Relaxed structures: amorphous Sb40As7Se53

A learned potential made each cell by melting and quenching, and DFT then relaxed it at 0 K.

A cell of the glass, with its volume free (As7Sb39Se52), relaxed in r2SCAN+rVV10:
98
Lattice="14.43 0 0 0 14.43 0 0 0 14.43" pbc="T T T"
Se 9.845 10.295 0.091
As 12.115 3.678 0.228
Se 3.685 5.24 0.205
Sb 2.903 13.687 0.438
Sb 12.603 12.16 0.466
Sb 1.558 9.594 0.639
Se 6.921 1.995 0.694
Sb 5.549 9.357 0.673
Se 0.336 6.325 1.063
Se 14.363 13.973 1.254
Sb 8.695 12.161 1.517
Se 1.197 2.713 1.577
Sb 5.794 5.9 1.571
As 2.889 11.497 1.972
Se 10.839 13.532 2.041
Sb 5.326 0.497 2.257
Se 9.379 4.68 2.31
Sb 2.174 4.973 2.349
Sb 11.838 5.619 2.282
Sb 10.32 8.825 2.29
Se 4.354 7.911 2.539
Se 13.478 10.521 2.511
Se 7.854 8.114 2.672
Sb 12.501 1.939 2.94
Sb 0.703 12.418 3.277
Se 4.716 2.895 3.532
Sb 9.691 2.5 3.622
Se 9.812 10.843 3.917
Se 7.485 14.296 3.898
Se 12.979 4.224 4.157
Se 5.83 10.804 4.212
Se 3.685 13.638 4.546
Se 11.043 7.266 4.841
Se 12.673 0.315 4.905
Sb 7.883 9.393 5.015
Sb 3.281 1.655 5.402
Sb 7.082 2.809 5.406
Se 7.135 5.454 5.443
Sb 6.08 13.008 5.634
Se 1.408 6.939 5.682
Sb 3.528 8.6 5.834
Sb 14.112 9.289 5.871
Se 1.931 10.674 5.892
As 10.712 3.452 5.957
Se 12.541 11.644 6.325
Sb 9.591 5.855 6.433
Se 8.863 11.545 6.925
Sb 9.746 0.063 7.131
Se 5.234 1.605 7.076
Sb 13.651 1.651 7.055
Se 0.936 14.113 7.312
Se 8.892 2.649 7.52
Se 13.151 5.118 7.571
Se 2.519 3.982 7.793
Sb 11.171 9.794 7.782
Se 5.505 10.81 8.005
Sb 0.989 6.137 8.26
Se 3.618 7.694 8.32
Se 13.731 8.948 8.406
Sb 3.453 12.382 8.485
Sb 13.449 12.755 8.593
As 11.874 0.537 8.743
Sb 4.795 4.884 8.739
Se 7.386 8.027 8.873
Se 8.199 14.223 9.251
Sb 8.321 11.67 9.433
Se 10.816 7.375 9.755
Sb 5.166 9.058 9.875
Se 2.164 10.67 9.881
Se 10.971 11.287 9.927
Sb 12.544 4.298 9.998
As 0.038 2.537 10.06
Se 5.657 2.679 10.078
Sb 3.192 1.339 10.288
Se 4.678 13.568 10.524
Se 8.062 5.285 10.997
Se 3.886 5.786 11.024
Se 1.017 13.916 11.127
Sb 8.651 7.797 11.16
Se 14.024 6.1 11.336
Sb 12.498 8.202 11.568
Se 9.178 2.276 11.941
Sb 2.582 12.003 12.302
Sb 14.158 1.364 12.389
Sb 5.158 3.949 12.381
Se 12.035 14.19 12.56
Se 3.325 2.072 12.796
As 11.116 4.961 12.836
Sb 6.565 0.419 13.066
As 8.737 4.343 13.129
Se 0.31 10.835 13.13
Se 8.744 13.345 13.326
Se 3.571 9.223 13.371
Se 10.939 7.275 13.537
Se 6.654 7.25 13.937
Sb 10.262 1.015 14.04
Sb 0.234 4.151 13.976
Se 5.462 12.898 14.425

A cell of the glass, with its volume free (As7Sb41Se54), relaxed in r2SCAN+rVV10:
102
Lattice="14.5122 0 0 0 14.5122 0 0 0 14.5122" pbc="T T T"
Se 8.268 14.12 0.058
Se 13.769 2.206 0.204
As 1.566 2.868 0.207
Sb 6.082 10.661 0.285
Sb 9.966 5.026 0.705
Se 7.143 3.058 0.799
Sb 14.364 12.836 0.762
Se 2.782 7.833 1.009
Sb 0.388 9.154 1.184
Se 2.082 14.021 1.44
Se 8.062 11.311 1.864
Se 9.188 7.162 2.03
Se 12.025 10.03 1.958
Se 4.359 11.164 2.248
Se 4 3.824 2.33
Sb 1.582 5.416 2.255
Se 13.857 7.063 2.325
Sb 8.093 1.401 2.536
Se 12.883 14.079 2.45
Se 5.813 0.041 2.847
Se 11.157 4.129 2.83
Se 5.911 7.309 2.928
Sb 11.211 12.189 3.158
Sb 3.76 8.765 3.327
Se 0.927 10.479 3.439
Sb 2.62 1.805 3.772
Se 0.387 3.22 3.763
Sb 6.635 12.222 3.848
Sb 10.917 6.526 3.861
Sb 4.965 5.197 4.338
Se 7.352 3.203 4.441
Sb 13.238 9.344 4.365
Se 2.402 6.342 4.609
Se 9.5 9.631 4.776
Se 8.663 13.607 5.247
Se 12.416 11.678 5.417
Se 1.166 14.418 5.591
Sb 6.108 1.307 5.718
Se 9.261 5.927 5.812
Sb 3.113 11.943 5.84
Sb 12.797 1.069 5.878
Se 10.676 2.63 5.883
Sb 7.691 8.021 5.891
Se 3.823 2.782 5.993
Sb 1.08 4.43 6.209
Se 13.425 5.823 6.242
Se 4.687 9.858 6.267
Se 0.477 8.908 6.646
As 10.156 10.349 7.006
As 8.153 11.845 6.96
Se 6.109 5.735 7.64
Se 4.32 13.557 7.586
Sb 0.852 11.292 7.703
Sb 2.277 0.708 7.777
Sb 9.572 0.741 7.8
As 13.923 2.554 7.807
Se 12.057 13.885 7.899
Sb 11.81 4.196 7.997
Se 2.422 6.2 8.033
Se 8.476 8.937 8.2
Se 6.899 1.959 8.263
Sb 8.202 4.234 8.458
Sb 13.235 8.084 8.482
Sb 4.365 8.921 8.699
Se 8.286 13.02 9.025
Sb 4.306 5.129 9.372
Se 12.848 10.599 9.412
Se 10.381 2.394 9.703
As 2.159 10.057 9.718
Se 0.929 13.89 9.703
Sb 13.198 0.848 9.8
Se 5.769 10.559 10.116
Se 13.182 5.096 10.343
Sb 0.986 7.612 10.297
Sb 3.893 2.349 10.459
Sb 3.922 12.29 10.636
Se 1.473 3.184 10.815
Se 7.512 4.573 10.934
Se 10.383 7.836 11.007
Sb 10.137 11.459 10.95
Sb 7.187 7.187 11.05
As 4.445 6.927 11.316
Se 10.327 14.028 11.365
Se 5.951 13.802 11.577
Sb 11.041 5.364 11.732
Sb 14.021 10.929 11.735
Se 14.231 8.49 12.447
Se 8.268 10.589 12.596
Se 4.86 2.885 12.748
Sb 1.395 4.79 12.878
Se 11.791 11.119 13.102
Se 3.136 11.733 13.098
Sb 8.162 1.832 13.198
As 13.979 0.235 13.34
Sb 4.182 5.331 13.428
Sb 2.223 0.515 13.525
Sb 9.809 8.61 13.473
Se 7.586 7.065 13.595
Se 10.686 2.277 13.732
Sb 10.931 14.136 13.879
Se 12.081 6.072 13.995
Sb 5.12 13.3 13.964

A cell of the glass, with its volume free (As7Sb39Se52), relaxed in r2SCAN+rVV10:
98
Lattice="14.444 0 0 0 14.444 0 0 0 14.444" pbc="T T T"
Sb 12.91 6.698 0.02
Sb 3.355 2.992 0.192
Sb 1.289 13.842 0.371
Sb 11.448 0.06 0.495
Se 9.034 5.896 0.811
As 6.3 9.035 0.891
As 8.555 10.132 0.949
Sb 7.273 14.024 0.986
Sb 7.68 3.634 1.145
Se 0.708 5.649 1.193
Se 13.03 12.499 1.268
Sb 11.257 4.697 1.458
Se 12.788 8.763 1.666
Se 3.936 6.443 2.315
Se 9.572 13.925 2.254
Se 5.187 2.038 2.613
Sb 1.578 7.578 2.746
Se 6.078 12.606 2.805
Sb 3.628 14.417 3.148
Se 1.516 1.575 3.47
Sb 8.324 11.25 3.48
Se 11.619 5.49 3.928
Se 1.645 11.617 3.88
Sb 14.04 4.347 4.018
Se 7.056 5.001 3.994
Sb 9.39 7.706 4.015
Se 12.193 1.419 4.142
Sb 9.688 2.203 4.222
Se 10.994 9.842 4.168
Sb 14.016 13.193 4.25
Se 7.117 9.059 4.386
Sb 5.01 6.459 4.686
Sb 5.847 2.795 5.045
Se 0.82 6.419 4.955
Se 8.343 0.229 5.234
As 3.605 4.249 5.445
Se 4.215 0.096 5.705
Se 3.762 9.35 5.948
Sb 2.146 1.717 6.069
Se 14.353 9.511 6.269
Sb 1.931 11.132 6.443
Sb 11.992 12.515 6.368
Se 9.652 7.107 6.512
Se 14.068 3.783 6.587
As 11.194 10.001 6.599
Se 0.33 14.265 6.58
Sb 12.541 1.681 6.748
Se 10.045 3.197 6.657
Se 9.097 10.962 7.353
Sb 7.84 8.674 7.514
Sb 8.823 0.997 7.686
Se 6.083 5.965 7.892
Se 6.557 13.277 8.003
Sb 4.018 4.381 8.088
Se 6.703 2.393 8.407
Se 2.308 6.339 8.439
Sb 3.862 8.418 8.433
Sb 14.288 8.538 8.692
As 7.817 4.531 8.798
Sb 13.488 12.346 8.873
Se 3.255 1.127 8.987
Sb 4.134 13.227 9.105
Se 12.242 5.664 9.347
Se 1.961 9.951 9.442
Se 11.359 13.716 9.417
Se 9.015 7.535 9.677
Se 12.521 10.114 9.834
Se 14.169 1.979 9.854
Se 10.038 2.448 10.3
Se 6.451 10.223 10.258
Sb 7.488 12.618 10.375
Sb 14.345 4.71 10.632
Se 7.069 4.617 11.098
Sb 11.887 0.845 11.435
Sb 10.74 5.43 11.449
Sb 1.633 1.329 11.544
Se 5.291 13.498 11.5
Sb 7.806 2.182 11.712
Sb 8.787 9.132 11.707
Se 0.525 7.208 11.828
Se 4.745 7.798 11.838
Se 2.729 3.647 12.048
Sb 4.356 10.477 11.954
Se 11.084 7.869 12.549
Se 1.212 12.592 12.534
Sb 0.264 10.171 12.579
Se 12.755 4.136 12.668
Se 10.54 13.358 12.856
Sb 6.941 7.426 13.26
Sb 2.463 6.921 13.448
Se 9.333 2.535 13.804
Se 5.731 3.912 13.834
As 7.639 11.862 13.843
Se 0.097 1.487 13.912
Se 3.746 0.469 14.177
Sb 12.214 10.445 14.228
Se 2.156 9.398 14.323
As 5.338 11.09 14.335

A cell of the glass, with its volume free (As7Sb41Se54), relaxed in r2SCAN+rVV10:
102
Lattice="14.6371 0 0 0 14.6371 0 0 0 14.6371" pbc="T T T"
Sb 14.61 11.352 0.038
Se 9.64 14.571 0.084
Sb 7.102 10.883 0.303
Se 0.465 7.031 0.537
Se 1.363 2.627 0.73
As 4.409 7.483 0.768
Sb 7.106 0.043 0.857
Se 6.492 6.193 1.236
Se 13.18 0.12 1.279
Sb 3.704 3.551 1.344
Sb 9.7 2.645 1.817
Sb 1.048 0.315 2.044
Sb 13.776 4.658 2.115
As 11.505 6.141 2.172
Se 8.85 8.995 2.223
Se 1.455 11.328 2.187
Se 4.909 9.237 2.333
Se 7.122 12.523 2.32
Sb 2.842 6.066 2.522
Se 12.318 10.023 2.483
Se 4.276 0.314 2.892
Se 7.97 1.257 3.178
Sb 9.309 5.146 3.339
Sb 6.75 7.747 3.575
Se 11.439 1.301 3.926
Sb 14.343 10.702 3.99
Sb 4.097 12.613 4.042
Sb 3.733 2.606 4.065
Sb 6.361 3.752 4.051
Sb 11.753 8.034 4.117
Se 0.661 1.455 4.35
Se 14.227 7.071 4.351
Sb 13.204 3.104 4.55
Se 4.659 5.873 4.531
Se 13.418 13.09 4.648
Sb 10.992 12.113 4.652
Se 2.668 9.205 5.083
Se 10.578 4.61 5.515
As 6.156 10.069 5.499
Se 6.121 12.489 5.691
Sb 10.007 1.953 6.018
Se 2.378 13.109 5.982
Se 11.577 10.251 6.333
Se 9.536 13.659 6.345
Sb 0.67 8.25 6.495
Se 8.19 7.183 6.657
Sb 6.853 3.379 6.941
As 4.236 9.395 6.91
Se 6.108 0.864 6.96
Se 1.019 3.465 7.047
Sb 3.324 1.918 7.236
Sb 8.088 9.588 7.346
Sb 14.1 11.213 7.394
Se 12.952 5.799 7.822
Se 2.234 6.714 7.809
Sb 3.818 11.966 7.837
Sb 14.172 1.281 7.946
Se 4.554 4.109 7.915
Se 11.723 2.208 7.984
Se 12.865 13.09 8.656
As 9.636 13.45 8.802
Sb 0.519 5.087 9.045
Sb 10.902 8.467 9.13
Se 1.691 11.048 9.094
Se 13.596 9.135 9.162
Se 7.424 12.595 9.215
Se 2.901 0.403 9.357
Se 8.952 1.112 9.358
Se 6.549 9.37 9.501
Sb 6.454 0.388 9.589
Sb 6.537 6.769 9.577
As 9.936 4.955 9.89
As 12.091 6.205 10.055
Se 14.181 2.241 10.295
Sb 3.548 8.936 10.689
Se 6.927 3.491 10.777
Se 10.703 10.479 10.768
Sb 14.38 12.842 10.773
Se 8.84 6.908 10.874
Se 2.842 4.096 11.276
Sb 13.217 10.234 11.508
Sb 2.21 1.597 11.588
Se 10.675 3.675 11.781
Se 5.078 6.974 11.762
Se 1.235 8.201 11.799
Se 12.281 13.676 12.266
Sb 8.571 2.202 12.428
Se 3.866 10.642 12.563
Sb 5.039 3.73 12.666
Sb 9.184 12.908 12.715
Se 4.591 1.194 12.863
Se 11.907 7.45 13.133
Se 6.61 12.823 13.11
Sb 14.062 5.859 13.156
Sb 13.989 0.538 13.501
Se 1.314 13.296 13.612
Sb 2.02 9.276 14.042
Se 9.669 10.92 14.331
Sb 10.381 5.776 14.365
Se 12.876 3.774 14.453
Se 7.788 3.433 14.604
Sb 8.246 7.853 14.588

A cell of the glass, with its volume free (As7Sb39Se52), relaxed in r2SCAN+rVV10:
98
Lattice="14.3293 0 0 0 14.3293 0 0 0 14.3293" pbc="T T T"
Se 2.225 6.578 0.099
Sb 3.782 8.685 0.338
Sb 13.747 8.981 0.263
Se 1.614 2.734 0.534
Se 9.065 5.422 0.457
Sb 10.468 12.367 0.543
Se 13.066 5.226 0.593
Sb 0.507 12.938 0.571
Sb 6.007 12.438 0.741
Sb 7.842 2.072 0.809
Se 7.614 10.413 0.769
Se 10.463 2.067 0.958
As 12.806 11.301 1.355
Se 7.638 14.055 2.032
Sb 11.012 4.866 2.148
Se 1.223 9.359 2.248
Se 13.395 0.821 2.255
Sb 5.052 5.325 2.332
Sb 2.1 5.355 2.389
Sb 10.924 0.077 2.622
Se 5.105 8.191 2.613
As 1.987 12.385 2.736
Se 2.879 0.374 2.756
Se 11.56 7.47 2.789
Se 5.421 2.622 3.104
Sb 9.125 8.276 3.196
Se 9.764 10.809 3.495
As 1.586 7.628 3.887
Sb 12.347 10.503 3.881
Se 8.934 3.462 4.379
Sb 3.567 9.423 4.388
Sb 0.499 14.01 4.365
Se 6.13 5.733 4.658
Sb 4.472 0.234 4.829
Se 1.705 3.028 4.893
As 6.563 3.391 5.089
Se 12.336 12.804 5.06
Se 12.646 4.205 5.337
Sb 10.26 1.466 5.531
Se 6.425 10.716 5.631
Se 9.032 7.786 5.769
Sb 13.887 7.823 5.78
Se 8.263 14.128 5.832
Se 0.823 10.078 5.969
Se 2.769 12.891 6.121
As 3.542 2.361 6.273
As 5.217 8.792 6.438
Sb 8.84 10.222 6.657
Se 1.398 6.37 6.939
Sb 0.314 3.816 6.959
Sb 10.734 4.827 7.068
Se 14.212 0.853 7.383
Sb 13.463 11.542 7.575
Se 12.054 9.374 7.751
Sb 2.31 0.483 7.877
Sb 4.464 5.778 7.9
Se 10.271 2.421 8.004
Se 7.134 5.374 8.076
Se 3.829 9.691 8.194
Sb 7.895 0.019 8.41
Se 6.314 2.05 8.403
Se 5.713 12.866 8.447
Se 7.877 9.422 8.961
Se 12.293 5.481 9.068
Sb 9.677 7.553 9.345
Se 11.717 13.121 9.425
Se 3.535 3.986 9.539
Sb 0.765 8.398 9.499
Se 0.867 11.076 9.65
As 7.462 3.698 9.764
Sb 4.814 7.955 9.891
Sb 12.832 3.085 10.057
Sb 4.657 0.072 10.255
Sb 11.344 9.397 10.951
Sb 5.357 4.795 11.197
Se 2.597 7.698 11.214
Sb 9.999 0.184 11.311
Se 8.487 6.366 11.339
Sb 13.227 12.232 11.33
Se 0.62 14.267 11.263
Se 13.428 7.908 11.469
Se 8.689 12.144 11.466
Sb 2.695 12.654 11.582
Se 0.31 4.105 11.693
Se 11.03 3.04 11.868
Se 5.148 10.771 12.112
Sb 6.476 13.147 12.308
Se 7.842 1.351 12.611
Sb 2.8 2.11 12.669
Sb 7.234 9.305 12.738
Sb 10.66 6.103 12.826
Se 11.783 13.957 13.201
Se 4.935 3.445 13.382
Se 10.62 8.742 13.421
Se 1.089 10.675 13.423
Se 5.761 7.325 13.587
Sb 13.48 2.914 13.709
Se 3.479 14.061 13.688

A cell of the glass, with its volume free (As7Sb41Se54), relaxed in r2SCAN+rVV10:
102
Lattice="14.5213 0 0 0 14.5213 0 0 0 14.5213" pbc="T T T"
Sb 4.771 5.33 0.021
Se 14.158 9.212 0.186
Sb 0.917 6.974 0.407
Se 10.265 0.062 0.525
Se 10.443 7.227 0.585
Se 1.433 3.14 0.893
Se 6.85 9.438 0.86
Sb 12.059 1.876 1.031
Se 10.194 10.921 1.204
Sb 7.299 1.701 1.297
Se 7.024 5.251 1.355
Se 6.639 13.604 1.376
Se 12.861 5.287 1.594
Se 3.001 8.121 1.622
Se 13.708 14.341 1.704
Sb 2.266 10.578 2.104
Se 4.915 2.256 2.338
Sb 8.999 8.862 2.257
Sb 12.485 10.737 2.511
Sb 1.231 1.146 2.567
Sb 0.528 4.661 2.803
Sb 4.457 13.829 2.901
Sb 10.759 4.948 3.149
Se 4.522 11.038 3.271
As 11.049 2.247 3.512
Sb 6.281 6.638 3.496
Se 8.641 1.732 3.61
Se 11.755 8.784 3.895
Se 11.213 12.785 3.929
Se 14.116 2.566 4.072
Sb 8.173 13.192 4.138
Se 4.128 5.382 4.203
Se 0.855 10.216 4.336
Se 7.931 10.556 4.602
Sb 5.293 3.13 4.824
Se 7.966 5.178 4.806
Se 5.875 14.23 5.042
Se 2.094 13.411 5.274
Se 11.752 5.702 5.452
Sb 0.508 7.524 5.48
Se 2.905 2.551 5.704
Sb 12.626 14.078 5.729
Sb 10.279 10.727 5.896
Sb 3.018 11.005 5.916
Sb 8.747 7.116 6.491
Sb 12.655 3.631 6.734
Se 6.31 8.065 6.699
As 8.983 13.112 6.741
Sb 10.276 0.926 6.832
Se 2.658 7.919 6.865
Sb 3.25 0.381 7.087
Se 0.409 4.975 7.235
Se 13.547 8.683 7.189
Se 12.686 12.045 7.317
Se 5.434 11.514 7.746
Se 7.64 3.484 7.862
Se 1.562 11.393 8.284
Sb 6.775 13.653 8.261
Se 1.048 0.791 8.406
Se 9.671 9.532 8.411
Se 4.319 5.339 8.749
As 8.505 5.531 8.745
Se 11.437 4.045 8.91
Sb 1.107 8.791 8.903
Sb 6.259 7.01 9.091
Se 11.374 0.607 9.181
Sb 5.455 3.107 9.235
Sb 10.937 12.566 9.294
As 0.113 5.83 9.454
Sb 12.063 6.721 9.499
Sb 7.56 10.15 9.797
Sb 3.589 11.579 10.118
Se 3.894 8.932 10.161
Sb 14.127 3.322 10.359
Se 7.881 12.726 10.429
Se 4.427 0.128 10.557
Se 13.094 9.175 10.575
Sb 13.47 12.255 10.771
Sb 1.858 0.639 10.95
Se 2.036 3.156 11.403
Se 7.833 1.525 11.539
As 6.747 3.661 11.566
Sb 10.215 2.644 11.815
Se 8.825 9.462 12.006
Se 1.658 11.205 12.088
As 13.648 0.092 12.157
As 12.009 6.204 12.173
Se 1.758 6.652 12.504
Sb 10.882 14.397 12.527
Se 13.067 4.107 12.622
Se 5.642 6.875 12.67
Sb 3.569 8.55 12.738
Sb 12.074 9.07 12.984
Se 5.143 11.409 12.959
Sb 9.392 5.989 13.119
Se 12.441 11.714 13.145
Sb 5.094 14.053 13.066
Se 5.075 3.09 13.205
Sb 7.718 11.16 13.695
Sb 0.594 12.914 13.85
Se 2.793 0.021 14.199
Se 9.702 3.614 14.198
